Relaxed crystal structures

SrSiO3 (Pm-3m), relaxed in r2SCAN+rVV10:
{"group": "Pm-3m", "cell": {"a": 3.65}, "sites": [["Sr", "1a", 0, 0, 0], ["Si", "1b", 0.5, 0.5, 0.5], ["O", "3c", 0, 0.5, 0.5]]}

BaSr2Ti2GeO9 (P4/mmm), relaxed in r2SCAN+rVV10:
{"group": "P4/mmm", "cell": {"a": 3.906, "c": 11.627}, "sites": [["Ba", "1d", 0.5, 0.5, 0.5], ["Sr", "2h", 0.5, 0.5, 0.1599], ["Ge", "1a", 0, 0, 0], ["Ti", "2g", 0, 0, 0.3266], ["O", "2f", 0, 0.5, 0], ["O", "2g", 0, 0, 0.1591], ["O", "4i", 0, 0.5, 0.3251], ["O", "1b", 0, 0, 0.5]]}

KSrTiTaO6 (P4mm), relaxed in r2SCAN+rVV10:
{"group": "P4mm", "cell": {"a": 3.947, "c": 7.906}, "sites": [["K", "1b", 0.5, 0.5, 0], ["Sr", "1b", 0.5, 0.5, 0.5337], ["Ta", "1a", 0, 0, 0.2592], ["Ti", "1a", 0, 0, 0.7662], ["O", "1a", 0, 0, 0.0131], ["O", "1a", 0, 0, 0.5105], ["O", "2c", 0.5, 0, 0.2713], ["O", "2c", 0.5, 0, 0.7506]]}

KSrTiTaO6 (Cm), relaxed in r2SCAN+rVV10:
{"group": "Cm", "cell": {"a": 5.612, "b": 5.599, "c": 7.893, "beta": 89.8}, "sites": [["K", "2a", 0.5, 0, 0], ["Sr", "2a", 0.5029, 0, 0.5314], ["Ta", "2a", -0.0034, 0, 0.2584], ["Ti", "2a", 0.0177, 0, 0.7644], ["O", "2a", 0.9919, 0, 0.0135], ["O", "2a", 0.9869, 0, 0.5107], ["O", "4b", 0.2424, 0.2503, 0.2717], ["O", "4b", 0.2367, 0.246, 0.7501]]}

BaSr3Ti2Ge2O12 (P4/mmm), relaxed in r2SCAN+rVV10:
{"group": "P4/mmm", "cell": {"a": 3.882, "c": 15.417}, "sites": [["Ba", "1d", 0.5, 0.5, 0.5], ["Sr", "1c", 0.5, 0.5, 0], ["Sr", "2h", 0.5, 0.5, 0.2424], ["Ge", "2g", 0, 0, 0.1212], ["Ti", "2g", 0, 0, 0.3685], ["O", "1a", 0, 0, 0], ["O", "4i", 0, 0.5, 0.1216], ["O", "2g", 0, 0, 0.2417], ["O", "4i", 0, 0.5, 0.3675], ["O", "1b", 0, 0, 0.5]]}

BaSrTi2O6 (Cm), relaxed in r2SCAN+rVV10:
{"group": "Cm", "cell": {"a": 5.592, "b": 5.583, "c": 7.898, "beta": 89.86}, "sites": [["Ba", "2a", 0.5, 0, 0], ["Sr", "2a", 0.5042, 0, 0.5012], ["Ti", "2a", 0.0081, 0, 0.2594], ["Ti", "2a", 0.0094, 0, 0.7489], ["O", "2a", 0.9925, 0, 0.992], ["O", "2a", 0.9874, 0, 0.4949], ["O", "4b", 0.2389, 0.2486, 0.2535], ["O", "4b", 0.2392, 0.2483, 0.7367]]}

SrPb(BO3)2 (R-3), relaxed in r2SCAN:
{"group": "R-3", "cell": {"a": 5.032, "c": 17.304}, "sites": [["Sr", "3a", 0, 0, 0], ["Pb", "3b", 0, 0, 0.5], ["B", "6c", 0, 0, 0.2373], ["O", "18f", 0.2588, -0.0269, 0.2405]]}

SrTi(BO3)2 (R-3), relaxed in r2SCAN:
{"group": "R-3", "cell": {"a": 4.914, "c": 16.148}, "sites": [["Sr", "3a", 0, 0, 0], ["Ti", "3b", 0, 0, 0.5], ["B", "6c", 0, 0, 0.2352], ["O", "18f", 0.2375, -0.0698, 0.2378]]}

RbSrTiNbO6 (Cm), relaxed in r2SCAN:
{"group": "Cm", "cell": {"a": 5.714, "b": 5.687, "c": 7.944, "beta": 89.76}, "sites": [["Rb", "2a", 0.5, 0, 0], ["Sr", "2a", 0.5092, 0, 0.5256], ["Nb", "2a", 0.0097, 0, 0.2562], ["Ti", "2a", 0.0214, 0, 0.7528], ["O", "2a", 0.9899, 0, 0.0174], ["O", "2a", 0.9758, 0, 0.5112], ["O", "4b", 0.2343, 0.2495, 0.2766], ["O", "4b", 0.2305, 0.2419, 0.7441]]}
